Relaxed structures: SrMg3SnN4

Films of SrMg3SnN4 with (010) faces were cut to different thicknesses. Each has the bulk's composition, and bare surfaces. Indices refer to the conventional cell of the ordered crystal (Cm). The in-plane lattice was held at the bulk's, and all atoms relaxed.

The (010) surface of SrMg3SnN4 (Cm), 3.4 Å film, relaxed in r2SCAN (VASP):
18
Lattice="8.6285 -0.0064 0 -0.0577 8.5262 0 0 0 14.7226" pbc="T T F"
N 6.495 0.657 6.51
Mg 2.364 0.899 6.499
Mg 7.549 2.479 6.512
Mg 6.048 7.254 6.514
N 0.766 2.027 6.811
Sr 4.173 4.231 6.846
Sn 0.998 5.763 6.776
N 7.703 6.129 6.817
N 1.951 7.547 6.837
Sn 5.341 1.496 7.947
N 3.417 1.869 7.905
N 6.294 3.281 7.886
N 5.051 6.287 7.912
Sr 8.459 8.491 7.877
Mg 1.762 2.994 8.209
N 2.152 4.923 8.213
Mg 6.649 5.159 8.224
Mg 3.206 6.745 8.21

The (010) surface of SrMg3SnN4 (Cm), 3.4 Å film, relaxed in PBEsol (VASP):
18
Lattice="8.6273 -0.0004 0 -0.0517 8.5225 0 0 0 14.7226" pbc="T T F"
N 6.5 0.666 6.506
Mg 2.381 0.902 6.479
Mg 7.546 2.51 6.519
Mg 6.037 7.253 6.504
N 0.768 2.022 6.8
Sn 1.003 5.747 6.77
N 7.705 6.129 6.813
N 1.948 7.541 6.807
Sr 4.18 4.227 6.895
Sr 8.468 8.488 7.828
N 3.417 1.868 7.91
N 6.287 3.28 7.915
N 5.056 6.283 7.922
Sn 5.343 1.486 7.953
Mg 1.749 2.992 8.218
N 2.161 4.927 8.217
Mg 6.669 5.163 8.244
Mg 3.206 6.771 8.204

The (010) surface of SrMg3SnN4 (Cm), 5.2 Å film, relaxed in r2SCAN (VASP):
27
Lattice="8.6285 -0.0064 0 -0.0577 8.5262 0 0 0 16.4452" pbc="T T F"
N 6.322 0.674 6.54
Mg 2.367 0.999 6.477
N 0.777 2.177 6.53
Mg 7.453 2.385 6.495
Sn 1.017 5.884 6.489
N 7.668 5.939 6.528
Mg 6.106 7.23 6.602
N 2.156 7.536 6.571
Sr 4.211 4.144 6.696
Sr 8.608 0.083 8.223
Sn 5.344 1.314 8.223
N 3.361 1.925 8.223
Mg 1.449 3.025 8.223
N 6.233 3.233 8.223
N 2.064 4.992 8.223
Mg 6.947 5.089 8.223
N 5.115 6.184 8.223
Mg 3.208 6.909 8.223
Sr 4.211 4.144 9.749
Mg 6.106 7.23 9.843
N 6.322 0.674 9.906
N 0.777 2.177 9.915
N 7.668 5.939 9.918
N 2.156 7.536 9.874
Mg 2.367 0.999 9.968
Mg 7.453 2.385 9.95
Sn 1.017 5.884 9.956

The (010) surface of SrMg3SnN4 (Cm), 5.2 Å film, relaxed in PBEsol (VASP):
27
Lattice="8.6273 -0.0004 0 -0.0517 8.5225 0 0 0 16.4452" pbc="T T F"
N 6.297 0.677 6.532
Mg 2.384 1.008 6.497
Mg 7.425 2.396 6.506
Sn 1.032 5.9 6.49
N 7.678 5.918 6.507
N 0.748 2.131 6.569
Mg 6.112 7.221 6.599
N 2.179 7.541 6.564
Sr 4.229 4.158 6.715
Sr 8.603 0.104 8.223
Sn 5.328 1.309 8.223
N 3.365 1.974 8.223
Mg 1.442 3.046 8.223
N 6.212 3.236 8.223
N 2.086 5.002 8.223
Mg 6.979 5.079 8.223
N 5.13 6.161 8.223
Mg 3.228 6.919 8.223
Sr 4.229 4.158 9.73
Mg 6.112 7.221 9.847
N 6.297 0.677 9.913
Mg 2.384 1.008 9.948
N 0.748 2.131 9.876
Mg 7.425 2.396 9.939
N 7.678 5.918 9.938
N 2.179 7.541 9.881
Sn 1.032 5.9 9.955

The (010) surface of SrMg3SnN4 (Cm), 6.9 Å film, relaxed in r2SCAN (VASP):
36
Lattice="8.6285 -0.0064 0 -0.0577 8.5262 0 0 0 18.1678" pbc="T T F"
Mg 2.443 0.962 6.403
N 0.8 2.091 6.544
Mg 7.494 2.449 6.499
Sn 1.015 5.79 6.478
N 6.404 0.669 6.578
Mg 5.992 7.243 6.589
N 2.1 7.502 6.581
N 7.697 6.115 6.65
Sr 4.183 4.194 6.959
Sr 8.552 8.495 7.787
N 3.4 1.818 8.078
N 6.387 3.271 8.137
N 5.046 6.27 8.146
Sn 5.399 1.403 8.181
Mg 1.492 2.904 8.249
N 1.977 4.926 8.199
Mg 6.883 5.226 8.294
Mg 3.116 6.906 8.268
Mg 2.598 0.966 9.874
Mg 7.46 2.639 9.9
Mg 5.777 7.164 9.918
N 6.32 0.659 9.969
N 0.761 2.01 10.022
Sn 1.056 5.669 9.987
N 2.044 7.537 10.031
N 7.685 6.078 10.09
Sr 4.266 4.235 10.381
Sr 8.468 8.454 11.209
N 3.412 1.855 11.517
Mg 1.707 2.983 11.579
N 6.443 3.235 11.587
N 2.061 4.936 11.59
N 5.085 6.351 11.623
Sn 5.358 1.524 11.69
Mg 3.151 6.715 11.669
Mg 6.728 5.222 11.765

The (010) surface of SrMg3SnN4 (Cm), 6.9 Å film, relaxed in PBEsol (VASP):
36
Lattice="8.6273 -0.0004 0 -0.0517 8.5225 0 0 0 18.1678" pbc="T T F"
Mg 2.456 0.963 6.39
N 0.798 2.084 6.537
Mg 7.491 2.473 6.499
Sn 1.021 5.78 6.485
N 6.411 0.675 6.576
Mg 5.986 7.241 6.586
N 2.093 7.5 6.578
N 7.703 6.12 6.654
Sr 4.187 4.191 7.003
Sr 8.561 8.499 7.744
N 3.403 1.821 8.067
N 6.372 3.277 8.135
N 5.047 6.262 8.147
Sn 5.402 1.399 8.183
Mg 1.484 2.905 8.25
N 1.993 4.922 8.201
Mg 6.894 5.228 8.304
Mg 3.119 6.915 8.27
Mg 2.606 0.967 9.864
Mg 7.459 2.653 9.898
Mg 5.772 7.166 9.918
N 6.333 0.661 9.967
N 0.759 2.001 10.021
Sn 1.062 5.66 9.985
N 2.032 7.538 10.032
N 7.691 6.082 10.101
Sr 4.273 4.238 10.424
Sr 8.475 8.452 11.165
N 3.416 1.859 11.513
Mg 1.698 2.98 11.582
N 6.433 3.239 11.59
N 2.072 4.936 11.592
N 5.086 6.345 11.631
Sn 5.361 1.518 11.683
Mg 3.151 6.735 11.669
Mg 6.744 5.224 11.777
